Relaxed structures from a DFT study of the reaction O-H* + O-Hf(NMe2)3* → (O)2Hf(NMe2)2* + HNMe2 (later ligand exchange; following O-H* + Hf(NMe2)4 → O-Hf(NMe2)3* + HNMe2; the grafted Hf is bonded to one O and two OH of the surface) on hydroxylated hexagonal La2O3(0001), with 10.0 OH per nm²

They can include metastable forms and reference structures, such as a clean host or a free molecule. Learned potentials proposed many of the starting structures, and made any amorphous part.

A slab (C6H29HfLa36N3O60), relaxed in r2SCAN+rVV10 with the first 45 atoms held:
135
Lattice="11.7859 0 0 -5.893 10.2069 0 0 0 30" pbc="T T F"
O 1.963 1.134 6
O 5.892 1.134 6
O 9.82 1.134 6
O -0.001 4.536 6
O 3.927 4.536 6
O 7.856 4.536 6
O -1.966 7.938 6
O 1.963 7.938 6
O 5.892 7.938 6
La -0.001 2.267 6.603
La 3.928 2.267 6.603
La 7.856 2.267 6.603
La -1.965 5.67 6.603
La 1.963 5.67 6.603
La 5.892 5.67 6.603
La -3.93 9.072 6.603
La -0.001 9.072 6.603
La 3.928 9.072 6.603
O 3.926 0 8.106
O 7.855 0 8.106
O 11.784 0 8.106
O 1.962 3.402 8.106
O 5.891 3.402 8.106
O 9.82 3.402 8.106
O -0.002 6.805 8.106
O 3.926 6.805 8.106
O 7.855 6.805 8.106
La 1.96 1.131 9.585
La 5.888 1.131 9.585
La 9.817 1.131 9.585
La -0.005 4.533 9.585
La 3.924 4.533 9.585
La 7.853 4.533 9.585
La -1.969 7.936 9.585
La 1.96 7.936 9.585
La 5.888 7.936 9.585
O -0.004 2.265 10.241
O 3.924 2.265 10.241
O 7.853 2.265 10.241
O -1.968 5.668 10.241
O 1.96 5.668 10.241
O 5.889 5.668 10.241
O -3.933 9.07 10.241
O -0.004 9.07 10.241
O 3.924 9.07 10.241
O 5.874 1.039 12.013
O 1.899 1.172 12.043
O 9.884 1.188 12.028
O 5.897 7.939 11.951
O 3.977 4.561 12.096
O 7.782 4.572 12.092
O -1.925 7.882 12.127
O 1.935 7.892 12.142
O -0.002 4.566 12.276
La 3.914 2.218 12.684
La 7.847 2.214 12.679
La 5.878 5.791 12.737
La -3.977 9.092 12.745
La 0 9.061 12.665
La 3.998 9.118 12.726
La -0.009 2.24 12.798
La -2.068 5.634 12.753
La 2.053 5.634 12.766
O 5.871 2.739 14.221
O 5.978 9.918 14.21
O 2.52 3.2 14.347
O 9.185 3.227 14.34
O -4.049 7.182 14.31
O 4.069 7.262 14.257
O 8.166 0.182 14.371
O 3.598 0.121 14.454
H 5.862 3.619 14.674
O -0.007 8.609 14.999
O -1.709 5.839 15.147
O 5.837 5.171 15.223
O 1.712 5.816 15.176
O -0.087 2.398 15.332
La 1.934 1.326 15.729
La 5.891 0.737 15.787
La 9.655 1.396 15.832
La 8.041 4.665 15.829
La 5.889 7.794 15.763
La 2.168 8.038 15.797
La 3.683 4.59 15.915
La -2.092 8.008 15.879
La -0.022 4.63 16.154
O 7.447 2.423 16.721
O 4.174 2.237 16.76
O 4.35 9.449 16.806
O -4.118 9.415 16.903
O 3.952 6.633 17.158
O 7.845 6.628 17.246
O 1.455 9.75 17.275
O 1.808 3.549 17.39
O -1.906 3.635 17.396
O -0.118 7.05 17.472
H 4.146 2.205 17.722
H 7.496 2.233 17.665
H 3.988 9.247 17.677
O -1.221 9.651 17.664
H -4.217 9.068 17.794
H 3.508 6.946 17.968
H -1.97 10.026 18.134
H 7.875 6.612 18.207
H 1.961 3.491 18.336
H 9.616 3.529 18.314
H -0.5 6.734 18.307
Hf 0.512 8.926 18.836
H 8.46 1.024 19.041
H -2.734 8.136 19.053
H 1.214 5.789 19.276
N 2.192 7.648 19.352
H 2.958 5.673 19.557
H 7.497 2.352 19.753
C 2.055 6.269 19.783
H 3.452 9.294 19.755
C 7.838 1.305 19.897
H 4.257 7.717 19.88
N 6.733 0.392 20.043
C -2.374 7.856 20.047
N -0.956 8.05 20.136
C 3.307 8.254 20.061
H -2.68 6.806 20.227
H 8.49 1.326 20.786
H -2.934 8.459 20.787
H 1.891 6.179 20.869
H 5.55 1.842 21.031
C 5.91 0.806 21.16
H 3.161 8.265 21.155
H 5.041 0.156 21.254
C -0.495 7.704 21.465
H 0.568 7.935 21.581
H -0.629 6.633 21.694
H 6.459 0.785 22.115
H -1.035 8.263 22.248

A slab (C4H22HfLa36N2O60), relaxed in r2SCAN+rVV10 with the first 45 atoms held:
125
Lattice="11.7859 0 0 -5.893 10.2069 0 0 0 30" pbc="T T F"
O 1.963 1.134 6
O 5.892 1.134 6
O 9.82 1.134 6
O -0.001 4.536 6
O 3.927 4.536 6
O 7.856 4.536 6
O -1.966 7.938 6
O 1.963 7.938 6
O 5.892 7.938 6
La -0.001 2.267 6.603
La 3.928 2.267 6.603
La 7.856 2.267 6.603
La -1.965 5.67 6.603
La 1.963 5.67 6.603
La 5.892 5.67 6.603
La -3.93 9.072 6.603
La -0.001 9.072 6.603
La 3.928 9.072 6.603
O 3.926 0 8.106
O 7.855 0 8.106
O 11.784 0 8.106
O 1.962 3.402 8.106
O 5.891 3.402 8.106
O 9.82 3.402 8.106
O -0.002 6.805 8.106
O 3.926 6.805 8.106
O 7.855 6.805 8.106
La 1.96 1.131 9.585
La 5.888 1.131 9.585
La 9.817 1.131 9.585
La -0.005 4.533 9.585
La 3.924 4.533 9.585
La 7.853 4.533 9.585
La -1.969 7.936 9.585
La 1.96 7.936 9.585
La 5.888 7.936 9.585
O -0.004 2.265 10.241
O 3.924 2.265 10.241
O 7.853 2.265 10.241
O -1.968 5.668 10.241
O 1.96 5.668 10.241
O 5.889 5.668 10.241
O -3.933 9.07 10.241
O -0.004 9.07 10.241
O 3.924 9.07 10.241
O 5.88 1.03 12.006
O 1.899 1.183 12.039
O 9.881 1.19 12.032
O 5.902 7.95 11.955
O 3.988 4.569 12.095
O 7.779 4.567 12.096
O -1.941 7.874 12.143
O -0.007 4.567 12.225
O 1.935 7.881 12.171
La 3.927 2.213 12.685
La 7.839 2.206 12.674
La 5.881 5.8 12.745
La -0.011 9.053 12.665
La 4.003 9.123 12.716
La -0.003 2.253 12.795
La -2.063 5.614 12.755
La 2.042 5.607 12.767
La -3.98 9.112 12.752
O 5.925 10.008 14.212
O 5.892 2.706 14.252
O 2.564 3.222 14.326
O 9.151 3.194 14.34
O -4.083 7.23 14.33
O 4.102 7.252 14.264
O 8.172 0.126 14.394
O 3.591 0.158 14.427
H 5.859 3.595 14.686
O -0.034 8.611 14.995
O -1.754 5.771 15.146
O 5.854 5.155 15.24
O 1.695 5.835 15.179
O -0.039 2.507 15.332
La 1.946 1.373 15.722
La 2.189 8.072 15.703
La 5.886 0.707 15.811
La 9.769 1.398 15.77
La 5.882 7.779 15.804
La 3.676 4.61 15.904
La 8.032 4.583 15.869
La -2.132 7.955 15.862
La -0.035 4.763 16.341
O 4.204 2.263 16.748
O 7.505 2.299 16.765
O 4.298 9.439 16.803
O -4.158 9.427 16.895
O 3.904 6.645 17.172
O 7.824 6.606 17.251
O -1.904 3.543 17.403
O 1.847 3.541 17.402
O 1.359 9.597 17.408
O -0.36 6.931 17.503
O -1.309 9.646 17.597
H 7.621 2.043 17.686
H 4.107 2.205 17.704
H 3.91 9.245 17.664
H -4.25 9.099 17.795
H 3.403 6.893 17.974
H -2.109 9.91 18.057
H 7.957 6.623 18.203
H 2.046 3.49 18.34
H 9.633 3.465 18.328
Hf 0.28 8.432 18.564
H 1.205 5.477 19.382
N 1.999 7.414 19.36
H 2.951 5.541 19.707
H 2.96 9.248 19.708
H 4.829 0.781 19.911
C 1.989 6.062 19.873
H 4.002 7.832 19.963
C 2.972 8.216 20.077
N -0.626 8.993 20.372
C 4.668 0.05 20.71
H -2.317 10.181 20.88
H 1.802 6.022 20.961
H -0.335 7.078 21.181
H 2.77 8.257 21.16
C -0.77 8.045 21.452
H 5.091 0.481 21.633
H -1.828 7.867 21.715
H -0.268 8.38 22.376

A slab (C4H22HfLa36N2O60), relaxed in r2SCAN+rVV10 with the first 45 atoms held:
125
Lattice="11.7859 0 0 -5.893 10.2069 0 0 0 30" pbc="T T F"
O 1.963 1.134 6
O 5.892 1.134 6
O 9.82 1.134 6
O -0.001 4.536 6
O 3.927 4.536 6
O 7.856 4.536 6
O -1.966 7.938 6
O 1.963 7.938 6
O 5.892 7.938 6
La -0.001 2.267 6.603
La 3.928 2.267 6.603
La 7.856 2.267 6.603
La -1.965 5.67 6.603
La 1.963 5.67 6.603
La 5.892 5.67 6.603
La -3.93 9.072 6.603
La -0.001 9.072 6.603
La 3.928 9.072 6.603
O 3.926 0 8.106
O 7.855 0 8.106
O 11.784 0 8.106
O 1.962 3.402 8.106
O 5.891 3.402 8.106
O 9.82 3.402 8.106
O -0.002 6.805 8.106
O 3.926 6.805 8.106
O 7.855 6.805 8.106
La 1.96 1.131 9.585
La 5.888 1.131 9.585
La 9.817 1.131 9.585
La -0.005 4.533 9.585
La 3.924 4.533 9.585
La 7.853 4.533 9.585
La -1.969 7.936 9.585
La 1.96 7.936 9.585
La 5.888 7.936 9.585
O -0.004 2.265 10.241
O 3.924 2.265 10.241
O 7.853 2.265 10.241
O -1.968 5.668 10.241
O 1.96 5.668 10.241
O 5.889 5.668 10.241
O -3.933 9.07 10.241
O -0.004 9.07 10.241
O 3.924 9.07 10.241
O 5.879 1.035 12.006
O 1.901 1.182 12.037
O 9.881 1.191 12.033
O 5.9 7.947 11.954
O 3.989 4.565 12.1
O 7.777 4.565 12.096
O -1.936 7.874 12.147
O -0.007 4.564 12.232
O 1.935 7.885 12.167
La 3.925 2.213 12.687
La 7.839 2.206 12.679
La 5.881 5.799 12.745
La -3.982 9.11 12.749
La -0.01 9.059 12.665
La 4.004 9.124 12.72
La -0.002 2.248 12.799
La -2.063 5.612 12.752
La 2.043 5.612 12.76
O 5.94 9.999 14.202
O 5.886 2.699 14.263
O 2.558 3.209 14.335
O 9.157 3.204 14.341
O -4.078 7.218 14.329
O 4.101 7.257 14.266
O 3.576 0.14 14.434
O 8.174 0.143 14.4
H 5.864 3.59 14.695
O -0.029 8.641 14.996
O -1.743 5.79 15.142
O 5.855 5.156 15.244
O 1.708 5.832 15.158
O -0.044 2.488 15.338
La 1.943 1.355 15.722
La 2.179 8.068 15.717
La 5.898 0.711 15.843
La 9.751 1.405 15.786
La 5.881 7.777 15.801
La -2.129 7.975 15.842
La 3.678 4.603 15.9
La 8.041 4.607 15.863
La -0.021 4.752 16.308
O 4.183 2.237 16.767
O 7.499 2.334 16.773
O 4.298 9.432 16.777
O -4.172 9.413 16.873
O 3.895 6.634 17.179
O 7.847 6.618 17.264
O -1.9 3.569 17.404
O 1.861 3.587 17.427
O -0.224 6.946 17.44
O 1.383 9.632 17.421
H 3.917 9.253 17.644
O -1.313 9.585 17.625
H 7.623 2.09 17.697
H 4.06 2.253 17.721
H -4.179 9.066 17.771
H 3.422 6.896 17.991
H -2.016 9.979 18.144
H 7.916 6.598 18.222
H 9.654 3.513 18.334
H 2.004 3.557 18.377
Hf 0.312 8.416 18.57
N 2.104 7.61 19.422
H 3.155 9.418 19.539
H -2.609 8.2 19.558
H 1.222 5.724 19.674
H 4.177 7.977 19.772
H 2.976 5.739 19.942
C 3.178 8.41 19.968
C 2.045 6.32 20.08
N -0.739 8.68 20.379
C -2.17 8.57 20.493
H -2.663 9.534 20.732
H 3.107 8.524 21.063
H 1.886 6.409 21.167
H -2.472 7.868 21.289
C -0.154 9.063 21.64
H 0.933 9.138 21.555
H -0.526 10.039 22
H -0.371 8.333 22.439

A slab (C4H22HfLa36N2O60), relaxed in r2SCAN+rVV10 with the first 45 atoms held:
125
Lattice="11.7859 0 0 -5.893 10.2069 0 0 0 30" pbc="T T F"
O 1.963 1.134 6
O 5.892 1.134 6
O 9.82 1.134 6
O -0.001 4.536 6
O 3.927 4.536 6
O 7.856 4.536 6
O -1.966 7.938 6
O 1.963 7.938 6
O 5.892 7.938 6
La -0.001 2.267 6.603
La 3.928 2.267 6.603
La 7.856 2.267 6.603
La -1.965 5.67 6.603
La 1.963 5.67 6.603
La 5.892 5.67 6.603
La -3.93 9.072 6.603
La -0.001 9.072 6.603
La 3.928 9.072 6.603
O 3.926 0 8.106
O 7.855 0 8.106
O 11.784 0 8.106
O 1.962 3.402 8.106
O 5.891 3.402 8.106
O 9.82 3.402 8.106
O -0.002 6.805 8.106
O 3.926 6.805 8.106
O 7.855 6.805 8.106
La 1.96 1.131 9.585
La 5.888 1.131 9.585
La 9.817 1.131 9.585
La -0.005 4.533 9.585
La 3.924 4.533 9.585
La 7.853 4.533 9.585
La -1.969 7.936 9.585
La 1.96 7.936 9.585
La 5.888 7.936 9.585
O -0.004 2.265 10.241
O 3.924 2.265 10.241
O 7.853 2.265 10.241
O -1.968 5.668 10.241
O 1.96 5.668 10.241
O 5.889 5.668 10.241
O -3.933 9.07 10.241
O -0.004 9.07 10.241
O 3.924 9.07 10.241
O 5.886 1.027 12.008
O 1.895 1.19 12.033
O 5.881 7.95 11.955
O 9.882 1.181 12.051
O 4 4.56 12.098
O 7.791 4.573 12.085
O 1.938 7.882 12.143
O -0.011 4.571 12.228
O -1.937 7.876 12.16
La 3.935 2.208 12.676
La 7.843 2.215 12.686
La 5.892 5.798 12.746
La -3.998 9.12 12.718
La 0.005 9.051 12.671
La 3.976 9.107 12.749
La -0.004 2.263 12.786
La -2.062 5.609 12.775
La 2.053 5.617 12.753
O 5.888 2.706 14.244
O 2.591 3.191 14.325
O 9.162 3.237 14.346
O 4.112 7.216 14.296
O -4.067 7.269 14.288
O 5.888 9.96 14.255
O 3.543 0.091 14.426
O 8.145 0.164 14.412
H 5.918 3.595 14.678
O -0.049 8.595 14.998
O 1.743 5.782 15.114
O 5.925 5.153 15.229
O -1.726 5.827 15.206
O -0.014 2.495 15.297
La 1.965 1.387 15.731
La 9.788 1.386 15.75
La -2.212 8.029 15.725
La 5.939 0.705 15.825
La 5.874 7.812 15.784
La 3.736 4.598 15.852
La 8.078 4.599 15.944
La 2.107 7.993 15.873
La 0.037 4.75 16.313
O 4.256 2.293 16.703
O 7.563 2.282 16.791
O 4.277 9.439 16.842
O -4.125 9.479 16.964
O 3.944 6.617 17.211
O 7.818 6.663 17.193
O -1.828 3.54 17.402
O 1.895 3.523 17.378
O 0.426 6.877 17.481
O 1.25 9.578 17.467
O -1.369 9.741 17.58
H 7.65 2.008 17.711
H 4.15 2.162 17.651
H 3.933 9.286 17.729
H -4.304 9.101 17.831
H -2.309 9.803 17.796
H -3.501 6.911 18.006
H 3.849 6.717 18.163
H 2.073 3.479 18.321
H 9.721 3.454 18.329
Hf 0.02 8.428 18.562
N -1.874 7.615 19.339
H -1.059 5.68 19.352
H 2.77 9.422 19.495
H -2.817 5.714 19.597
H -2.897 9.415 19.736
C -1.871 6.246 19.819
H -3.927 7.968 19.837
C -2.906 8.359 20.026
N 1.071 8.557 20.353
C 2.444 8.999 20.449
H 3.134 8.181 20.725
H -1.737 6.176 20.912
H -2.786 8.334 21.124
H 2.569 9.781 21.217
H -0.453 7.824 21.597
C 0.598 8.115 21.647
H 1.167 7.25 22.028
H 0.689 8.91 22.404

A slab (C4H22HfLa36N2O60), relaxed in r2SCAN+rVV10 with the first 45 atoms held:
125
Lattice="11.7859 0 0 -5.893 10.2069 0 0 0 30" pbc="T T F"
O 1.963 1.134 6
O 5.892 1.134 6
O 9.82 1.134 6
O -0.001 4.536 6
O 3.927 4.536 6
O 7.856 4.536 6
O -1.966 7.938 6
O 1.963 7.938 6
O 5.892 7.938 6
La -0.001 2.267 6.603
La 3.928 2.267 6.603
La 7.856 2.267 6.603
La -1.965 5.67 6.603
La 1.963 5.67 6.603
La 5.892 5.67 6.603
La -3.93 9.072 6.603
La -0.001 9.072 6.603
La 3.928 9.072 6.603
O 3.926 0 8.106
O 7.855 0 8.106
O 11.784 0 8.106
O 1.962 3.402 8.106
O 5.891 3.402 8.106
O 9.82 3.402 8.106
O -0.002 6.805 8.106
O 3.926 6.805 8.106
O 7.855 6.805 8.106
La 1.96 1.131 9.585
La 5.888 1.131 9.585
La 9.817 1.131 9.585
La -0.005 4.533 9.585
La 3.924 4.533 9.585
La 7.853 4.533 9.585
La -1.969 7.936 9.585
La 1.96 7.936 9.585
La 5.888 7.936 9.585
O -0.004 2.265 10.241
O 3.924 2.265 10.241
O 7.853 2.265 10.241
O -1.968 5.668 10.241
O 1.96 5.668 10.241
O 5.889 5.668 10.241
O -3.933 9.07 10.241
O -0.004 9.07 10.241
O 3.924 9.07 10.241
O 5.88 1.031 12.006
O 1.9 1.183 12.039
O 9.881 1.191 12.033
O 5.902 7.949 11.954
O 3.988 4.568 12.095
O 7.779 4.567 12.096
O -1.94 7.874 12.142
O -0.008 4.567 12.227
O 1.934 7.882 12.172
La 3.927 2.213 12.685
La 7.838 2.206 12.675
La 5.881 5.8 12.745
La -0.012 9.054 12.666
La 4.004 9.123 12.715
La -0.002 2.252 12.797
La -2.064 5.614 12.757
La 2.042 5.607 12.766
La -3.98 9.111 12.752
O 5.928 10.004 14.211
O 5.891 2.706 14.253
O 2.563 3.221 14.326
O 9.149 3.195 14.342
O -4.08 7.228 14.329
O 4.101 7.251 14.261
O 8.171 0.128 14.394
O 3.59 0.155 14.427
H 5.859 3.595 14.686
O -0.034 8.612 14.995
O -1.754 5.774 15.149
O 5.854 5.156 15.239
O 1.696 5.834 15.176
O -0.041 2.503 15.329
La 1.946 1.371 15.721
La 2.189 8.07 15.701
La 5.888 0.708 15.813
La 9.766 1.399 15.773
La 5.882 7.779 15.801
La 3.677 4.61 15.903
La 8.032 4.586 15.87
La -2.131 7.957 15.864
La -0.033 4.761 16.338
O 4.204 2.261 16.749
O 7.505 2.301 16.767
O 4.301 9.439 16.801
O -4.156 9.426 16.892
O 3.903 6.645 17.17
O 7.821 6.608 17.252
O -1.904 3.546 17.404
O 1.846 3.54 17.403
O 1.365 9.602 17.406
O -0.337 6.928 17.5
O -1.302 9.642 17.601
H 7.621 2.045 17.688
H 4.105 2.206 17.704
H 3.91 9.246 17.662
H -4.252 9.103 17.793
H 3.398 6.897 17.968
H -2.098 9.908 18.067
H 7.937 6.627 18.207
H 2.045 3.489 18.341
H 9.64 3.476 18.331
Hf 0.292 8.431 18.563
H 1.227 5.486 19.39
N 2.02 7.422 19.354
H 2.973 5.551 19.711
H 2.974 9.262 19.693
H 4.867 0.778 19.939
C 2.011 6.074 19.876
H 4.023 7.851 19.949
C 2.991 8.232 20.065
N -0.618 8.977 20.372
C 4.711 0.043 20.735
H -2.27 10.195 20.931
H 1.827 6.042 20.964
H -0.363 7.043 21.149
H 2.792 8.275 21.149
C -0.763 8.019 21.443
H 5.165 0.458 21.651
H -1.819 7.867 21.728
H -0.23 8.325 22.359

A slab (C4H22HfLa36N2O60), relaxed in r2SCAN+rVV10 with the first 45 atoms held:
125
Lattice="11.7859 0 0 -5.893 10.2069 0 0 0 30" pbc="T T F"
O 1.963 1.134 6
O 5.892 1.134 6
O 9.82 1.134 6
O -0.001 4.536 6
O 3.927 4.536 6
O 7.856 4.536 6
O -1.966 7.938 6
O 1.963 7.938 6
O 5.892 7.938 6
La -0.001 2.267 6.603
La 3.928 2.267 6.603
La 7.856 2.267 6.603
La -1.965 5.67 6.603
La 1.963 5.67 6.603
La 5.892 5.67 6.603
La -3.93 9.072 6.603
La -0.001 9.072 6.603
La 3.928 9.072 6.603
O 3.926 0 8.106
O 7.855 0 8.106
O 11.784 0 8.106
O 1.962 3.402 8.106
O 5.891 3.402 8.106
O 9.82 3.402 8.106
O -0.002 6.805 8.106
O 3.926 6.805 8.106
O 7.855 6.805 8.106
La 1.96 1.131 9.585
La 5.888 1.131 9.585
La 9.817 1.131 9.585
La -0.005 4.533 9.585
La 3.924 4.533 9.585
La 7.853 4.533 9.585
La -1.969 7.936 9.585
La 1.96 7.936 9.585
La 5.888 7.936 9.585
O -0.004 2.265 10.241
O 3.924 2.265 10.241
O 7.853 2.265 10.241
O -1.968 5.668 10.241
O 1.96 5.668 10.241
O 5.889 5.668 10.241
O -3.933 9.07 10.241
O -0.004 9.07 10.241
O 3.924 9.07 10.241
O 5.88 1.03 12.006
O 1.899 1.183 12.039
O 9.881 1.19 12.031
O 5.903 7.949 11.954
O 3.988 4.569 12.094
O 7.779 4.568 12.095
O -1.941 7.874 12.143
O -0.007 4.567 12.226
O 1.934 7.881 12.173
La 3.927 2.213 12.685
La 7.839 2.206 12.674
La 5.881 5.801 12.745
La -0.012 9.054 12.666
La 4.004 9.124 12.715
La -0.003 2.252 12.796
La -2.063 5.613 12.757
La 2.043 5.606 12.767
La -3.979 9.112 12.752
O 5.925 10.009 14.21
O 5.892 2.707 14.253
O 2.567 3.224 14.327
O 9.151 3.196 14.339
O -4.08 7.231 14.33
O 4.103 7.251 14.262
O 8.173 0.127 14.393
O 3.591 0.159 14.426
H 5.861 3.596 14.686
O -0.035 8.612 14.995
O -1.754 5.773 15.149
O 5.856 5.156 15.24
O 1.697 5.835 15.178
O -0.038 2.507 15.326
La 1.947 1.374 15.722
La 2.19 8.072 15.699
La 5.887 0.708 15.813
La 9.771 1.398 15.769
La 5.883 7.777 15.804
La 3.679 4.61 15.905
La 8.033 4.584 15.871
La -2.131 7.956 15.866
La -0.032 4.764 16.34
O 4.204 2.262 16.75
O 7.504 2.301 16.766
O 4.302 9.44 16.802
O -4.157 9.426 16.892
O 3.902 6.645 17.172
O 7.821 6.605 17.253
O -1.902 3.541 17.4
O 1.846 3.54 17.404
O 1.365 9.6 17.405
O -0.344 6.931 17.502
O -1.302 9.644 17.598
H 7.622 2.042 17.687
H 4.108 2.206 17.706
H 3.909 9.249 17.661
H -4.259 9.114 17.796
H 3.399 6.895 17.972
H -2.095 9.91 18.069
H 7.937 6.633 18.207
H 2.047 3.487 18.343
H 9.638 3.466 18.326
Hf 0.291 8.434 18.564
H 1.215 5.485 19.403
N 2.012 7.421 19.363
H 2.963 5.549 19.717
H 2.97 9.259 19.698
H 4.85 0.791 19.911
C 2.003 6.072 19.885
H 4.016 7.847 19.955
C 2.986 8.229 20.072
N -0.618 8.998 20.37
C 4.699 0.064 20.716
H 3.612 0.001 20.913
H 1.823 6.041 20.973
H -0.329 7.083 21.18
H 2.787 8.275 21.155
C -0.746 8.057 21.457
H 5.15 0.494 21.627
H -1.799 7.891 21.745
H -0.219 8.388 22.367
